Relaxed structures: Fd-3m SrPd2(100) on R-3m NaLuS2(10-14)

2 cells of SrPd2(100) on 2 of NaLuS2(10-14), with [010] along [1-210]; the film is strained by +1.1% and −1.3% in the plane and +0.3% along its normal. The learned potential PET-MAD placed the film on the substrate, for up to three pairs of terminations. DFT then relaxed up to 6 Å on each side of the interface, with the rest of the substrate held and the rest of the film rigid, and the same atoms of each slab alone.

The interface (14 Lu, 14 Na, 24 Pd, 28 S and 12 Sr atoms), relaxed in r2SCAN+rVV10:
92
Lattice="7.7297 0 0 0 7.9165 0 0 0 43.2" pbc="T T F"
S 1.936 6.633 6.748
S 5.801 6.633 6.748
Na 0.004 4.527 6.865
Na 3.869 4.527 6.865
S 1.935 2.329 6.976
S 5.8 2.329 6.976
Lu 0.002 0.44 7.076
Lu 3.867 0.44 7.076
S 0.001 0.579 9.646
S 3.866 0.579 9.646
Lu 1.933 2.466 9.649
Lu 5.798 2.466 9.649
Na 1.932 6.378 9.629
Na 5.797 6.378 9.629
S 0.001 4.301 9.745
S 3.865 4.301 9.745
S 1.932 2.478 12.344
S 5.797 2.478 12.344
Na 0 0.369 12.432
Na 3.865 0.369 12.432
Lu 0 4.328 12.432
Lu 3.865 4.328 12.432
S 1.932 6.177 12.52
S 5.797 6.177 12.52
S 0 4.365 15.108
S 3.865 4.365 15.108
Na 1.932 2.256 15.196
Na 5.797 2.256 15.196
Lu 1.932 6.214 15.196
Lu 5.797 6.214 15.196
S 0 0.148 15.285
S 3.865 0.148 15.285
S 1.932 6.252 17.873
S 5.797 6.252 17.873
Lu 0 0.185 17.961
Lu 3.865 0.185 17.961
S 1.932 2.034 18.049
S 5.797 2.034 18.049
Na 0 4.143 17.961
Na 3.865 4.143 17.961
S 3.867 0.212 20.617
S 7.727 0.237 20.628
Lu 1.949 2.058 20.738
Lu 5.781 2.079 20.731
Na 5.831 6.016 20.725
S 0.01 3.878 20.812
S 3.857 3.947 20.777
Na 1.894 6.033 20.751
Na 3.922 7.819 23.34
Na 7.666 0.035 23.359
S 5.689 2.112 23.421
Lu 3.855 4.119 23.41
S 2.04 2.107 23.478
Lu 0.017 3.878 23.457
S 5.907 5.799 23.609
S 1.828 5.813 23.689
Pd 1.087 1.177 25.687
Pd 6.755 2.951 25.742
Pd 2.816 6.789 25.748
Pd 4.839 5.002 25.75
Sr 3.923 1.896 26.344
Sr 7.696 6.045 26.359
Pd 6.85 0.945 27.616
Pd 0.948 3.055 27.642
Pd 4.777 7.006 27.642
Pd 2.971 4.871 27.662
Sr 1.946 0.023 28.547
Sr 5.82 3.964 28.566
Pd 4.863 1.032 29.526
Pd 2.918 2.944 29.535
Pd 0.983 4.992 29.53
Pd 6.781 6.921 29.525
Sr 0.024 1.994 30.495
Sr 3.883 5.952 30.492
Pd 2.915 1.004 31.486
Pd 4.854 2.981 31.487
Pd 6.78 4.963 31.486
Pd 0.99 6.939 31.487
Sr 5.816 0.017 32.431
Sr 1.952 3.976 32.431
Pd 0.988 0.994 33.475
Pd 6.783 2.995 33.476
Pd 4.853 4.952 33.475
Pd 2.918 6.954 33.476
Sr 3.88 1.991 34.317
Sr 0.015 5.949 34.317
Pd 6.737 0.984 35.363
Pd 1.029 2.993 35.371
Pd 2.872 4.942 35.363
Pd 4.894 6.951 35.371
Sr 1.946 0.013 36.464
Sr 5.811 3.972 36.464

The strained slab of Fd-3m SrPd2(100) alone (24 Pd and 12 Sr atoms), relaxed in r2SCAN+rVV10:
36
Lattice="7.7297 0 0 0 7.9165 0 0 0 24" pbc="T T F"
Pd 0.992 0.992 6.676
Pd 6.779 2.985 6.673
Pd 4.856 4.952 6.675
Pd 2.915 6.943 6.674
Sr 3.883 1.992 7.027
Sr 0.018 5.949 7.011
Pd 6.771 0.99 8.522
Pd 1 2.989 8.524
Pd 2.906 4.948 8.522
Pd 4.866 6.946 8.526
Sr 1.95 0.007 9.375
Sr 5.817 3.969 9.373
Pd 4.838 1.01 10.4
Pd 2.937 2.967 10.397
Pd 0.974 4.968 10.4
Pd 6.802 6.927 10.399
Sr 0.021 1.991 11.338
Sr 3.884 5.949 11.341
Pd 2.916 0.999 12.35
Pd 6.781 4.957 12.35
Pd 4.855 2.976 12.351
Pd 0.99 6.934 12.351
Sr 5.817 0.012 13.294
Sr 1.952 3.97 13.294
Pd 0.989 0.989 14.339
Pd 6.783 2.99 14.34
Pd 4.854 4.947 14.339
Pd 2.918 6.948 14.34
Sr 3.881 1.986 15.181
Sr 0.016 5.944 15.181
Pd 6.737 0.979 16.227
Pd 1.029 2.988 16.235
Pd 2.873 4.937 16.227
Pd 4.894 6.946 16.235
Sr 1.947 0.008 17.327
Sr 5.812 3.967 17.327

The interface (14 Lu, 14 Na, 24 Pd, 28 S and 12 Sr atoms), relaxed in r2SCAN+rVV10:
92
Lattice="7.7297 0 0 0 7.9165 0 0 0 44.8" pbc="T T F"
S 1.936 6.633 7.187
S 5.801 6.633 7.187
Na 0.004 4.527 7.304
Na 3.869 4.527 7.304
S 1.935 2.329 7.415
S 5.8 2.329 7.415
Lu 0.002 0.44 7.515
Lu 3.867 0.44 7.515
S 0.001 0.579 10.085
S 3.866 0.579 10.085
Lu 1.933 2.466 10.088
Lu 5.798 2.466 10.088
Na 1.932 6.378 10.069
Na 5.797 6.378 10.069
S 0.001 4.301 10.184
S 3.865 4.301 10.184
S 1.932 2.478 12.783
S 5.797 2.478 12.783
Na 0 0.369 12.871
Na 3.865 0.369 12.871
Lu 0 4.328 12.871
Lu 3.865 4.328 12.871
S 1.932 6.177 12.959
S 5.797 6.177 12.959
S 0 4.365 15.547
S 3.865 4.365 15.547
Na 1.932 2.256 15.636
Na 5.797 2.256 15.636
Lu 1.932 6.214 15.636
Lu 5.797 6.214 15.636
S 0 0.148 15.724
S 3.865 0.148 15.724
S 1.932 6.252 18.312
S 5.797 6.252 18.312
Lu 0 0.185 18.4
Lu 3.865 0.185 18.4
Na 0 4.143 18.4
Na 3.865 4.143 18.4
S 1.932 2.034 18.488
S 5.797 2.034 18.488
S 0.001 0.22 21.078
S 3.865 0.223 21.061
Na 1.91 6.013 21.096
Lu 1.924 2.055 21.16
Lu 5.808 2.071 21.162
Na 5.811 6.025 21.186
S 0.004 3.893 21.267
S 3.858 3.914 21.256
S 5.758 2.133 23.804
S 1.91 5.817 23.828
S 1.975 2.083 23.889
Lu 3.837 4.034 23.863
Na 3.87 7.869 23.865
Lu 0.002 3.987 23.964
Na 7.703 7.899 23.967
S 5.764 5.816 24.07
Pd 6.338 2.464 26.056
Pd 1.624 5.26 26.077
Sr 1.855 2.066 26.862
Sr 6.048 5.691 26.961
Pd 6.898 0.922 28.187
Pd 1.085 6.801 28.21
Pd 4.969 2.893 28.264
Pd 2.99 4.807 28.269
Sr 3.963 7.839 29.054
Sr 0.119 3.855 29.192
Pd 1.094 0.884 30.094
Pd 3.007 2.826 30.102
Pd 4.938 4.872 30.128
Pd 6.84 6.83 30.068
Sr 5.909 1.866 31.096
Sr 2.06 5.87 31.099
Pd 3.018 0.9 32.054
Pd 1.085 2.879 32.054
Pd 6.883 4.859 32.054
Pd 4.95 6.838 32.054
Sr 3.971 3.857 33.036
Sr 0.107 7.816 33.036
Pd 4.951 0.899 34.001
Pd 6.902 2.902 34.023
Pd 1.086 4.858 34.001
Pd 3.037 6.86 34.023
Sr 2.016 1.875 34.992
Sr 5.881 5.833 34.992
Pd 6.907 0.926 35.891
Pd 4.957 2.902 35.877
Pd 3.042 4.884 35.891
Pd 1.092 6.86 35.877
Sr 0.101 3.89 37.237
Sr 3.966 7.848 37.237
Pd 2.973 2.867 37.622
Pd 6.838 6.825 37.622

The strained slab of Fd-3m SrPd2(100) alone (24 Pd and 12 Sr atoms), relaxed in r2SCAN+rVV10:
36
Lattice="7.7297 0 0 0 7.9165 0 0 0 25.6" pbc="T T F"
Pd 6.909 2.88 7.235
Pd 1.035 4.825 7.235
Sr 2.019 1.936 7.7
Sr 5.914 5.756 7.702
Pd 6.826 0.846 8.973
Pd 4.913 2.832 8.992
Pd 3.034 4.876 8.99
Pd 1.119 6.862 8.972
Sr 0.108 3.853 9.937
Sr 3.974 7.814 9.928
Pd 6.847 6.802 10.845
Pd 1.078 0.882 10.869
Pd 2.989 2.835 10.856
Pd 4.935 4.85 10.88
Sr 5.912 1.878 11.86
Sr 2.044 5.841 11.86
Pd 3.01 0.889 12.827
Pd 1.078 2.868 12.827
Pd 6.875 4.847 12.827
Pd 4.942 6.826 12.827
Sr 3.964 3.846 13.809
Sr 0.099 7.804 13.809
Pd 4.943 0.888 14.773
Pd 6.894 2.89 14.795
Pd 1.078 4.846 14.773
Pd 3.03 6.848 14.795
Sr 2.008 1.863 15.764
Sr 5.873 5.822 15.764
Pd 4.95 2.89 16.649
Pd 1.085 6.848 16.649
Pd 6.899 0.914 16.663
Pd 3.034 4.872 16.663
Sr 0.093 3.878 18.009
Sr 3.958 7.836 18.009
Pd 2.965 2.855 18.395
Pd 6.83 6.814 18.395

The interface (14 Lu, 14 Na, 24 Pd, 28 S and 12 Sr atoms), relaxed in r2SCAN+rVV10:
92
Lattice="7.7297 0 0 0 7.9165 0 0 0 43.2" pbc="T T F"
S 1.936 6.633 6.837
S 5.801 6.633 6.837
Na 0.004 4.527 6.954
Na 3.869 4.527 6.954
S 1.935 2.329 7.065
S 5.8 2.329 7.065
Lu 0.002 0.44 7.165
Lu 3.867 0.44 7.165
S 0.001 0.579 9.734
S 3.866 0.579 9.734
Lu 1.933 2.466 9.737
Lu 5.798 2.466 9.737
Na 1.932 6.378 9.718
Na 5.797 6.378 9.718
S 0.001 4.301 9.834
S 3.865 4.301 9.834
S 1.932 2.478 12.432
S 5.797 2.478 12.432
Na 0 0.369 12.52
Na 3.865 0.369 12.52
Lu 0 4.328 12.52
Lu 3.865 4.328 12.52
S 1.932 6.177 12.609
S 5.797 6.177 12.609
S 0 4.365 15.197
S 3.865 4.365 15.197
Na 1.932 2.256 15.285
Na 5.797 2.256 15.285
Lu 1.932 6.214 15.285
Lu 5.797 6.214 15.285
S 0 0.148 15.373
S 3.865 0.148 15.373
Lu 0 0.185 18.049
Lu 3.865 0.185 18.049
Na 0 4.143 18.049
Na 3.865 4.143 18.049
S 1.932 6.252 17.961
S 5.797 6.252 17.961
S 1.932 2.034 18.138
S 5.797 2.034 18.138
S 0.005 0.215 20.702
S 3.882 0.246 20.7
Lu 1.929 2.087 20.8
Lu 5.828 2.102 20.823
Na 2.021 6.018 20.844
Na 5.736 6 20.804
S 0.024 3.977 20.884
S 3.869 3.85 21.026
Na 3.898 0.133 23.363
Na 7.702 7.67 23.418
S 1.802 2.064 23.471
S 5.989 2.118 23.528
Lu 0.046 4.223 23.515
S 5.682 5.741 23.636
Lu 3.845 3.702 23.819
S 2.091 5.799 23.774
Sr 0.147 1.859 25.945
Sr 4.141 6.329 26.01
Pd 1.091 4.912 26.548
Pd 3.275 3.27 26.654
Pd 4.97 1.2 26.948
Pd 7.122 7.029 26.974
Sr 6.059 4.129 27.823
Sr 2.182 0.202 28.041
Pd 1.224 3.156 28.673
Pd 3.11 5.151 28.695
Pd 7.006 1.174 28.816
Pd 5.099 7.111 28.828
Sr 4.131 2.22 29.806
Sr 0.252 6.07 29.804
Pd 1.251 1.218 30.73
Pd 7.041 3.169 30.712
Pd 5.077 5.124 30.709
Pd 3.15 7.097 30.738
Sr 6.063 0.195 31.728
Sr 2.198 4.153 31.728
Pd 3.149 1.174 32.69
Pd 5.111 3.175 32.685
Pd 7.014 5.132 32.69
Pd 1.246 7.133 32.685
Sr 0.264 2.177 33.705
Sr 4.129 6.135 33.705
Pd 5.09 1.194 34.553
Pd 3.182 3.158 34.557
Pd 1.225 5.153 34.553
Pd 7.047 7.116 34.557
Sr 2.201 0.2 36.062
Sr 6.066 4.158 36.062
Pd 7.038 1.194 36.409
Pd 1.231 3.159 36.403
Pd 3.173 5.152 36.409
Pd 5.096 7.117 36.403

The strained slab of Fd-3m SrPd2(100) alone (24 Pd and 12 Sr atoms), relaxed in r2SCAN+rVV10:
36
Lattice="7.7297 0 0 0 7.9165 0 0 0 24" pbc="T T F"
Sr 0.295 2.212 6.697
Sr 4.16 6.17 6.697
Pd 5.085 1.23 7.791
Pd 3.228 3.19 7.791
Pd 1.22 5.188 7.791
Pd 7.093 7.148 7.791
Sr 2.223 0.229 8.83
Sr 6.088 4.188 8.83
Pd 7.057 1.232 9.667
Pd 1.256 3.187 9.667
Pd 3.192 5.19 9.667
Pd 5.121 7.146 9.667
Sr 4.155 2.209 10.714
Sr 0.291 6.167 10.714
Pd 1.25 1.223 11.647
Pd 7.063 3.197 11.646
Pd 5.115 5.181 11.647
Pd 3.198 7.156 11.646
Sr 6.088 0.23 12.643
Sr 2.224 4.188 12.643
Pd 3.175 1.209 13.605
Pd 5.137 3.209 13.601
Pd 7.04 5.167 13.605
Pd 1.272 7.167 13.601
Sr 0.29 2.211 14.621
Sr 4.154 6.17 14.621
Pd 5.116 1.229 15.468
Pd 3.208 3.192 15.473
Pd 1.251 5.187 15.468
Pd 7.073 7.15 15.473
Sr 2.227 0.234 16.977
Sr 6.092 4.193 16.977
Pd 7.064 1.228 17.324
Pd 1.257 3.193 17.318
Pd 3.199 5.186 17.324
Pd 5.122 7.151 17.318
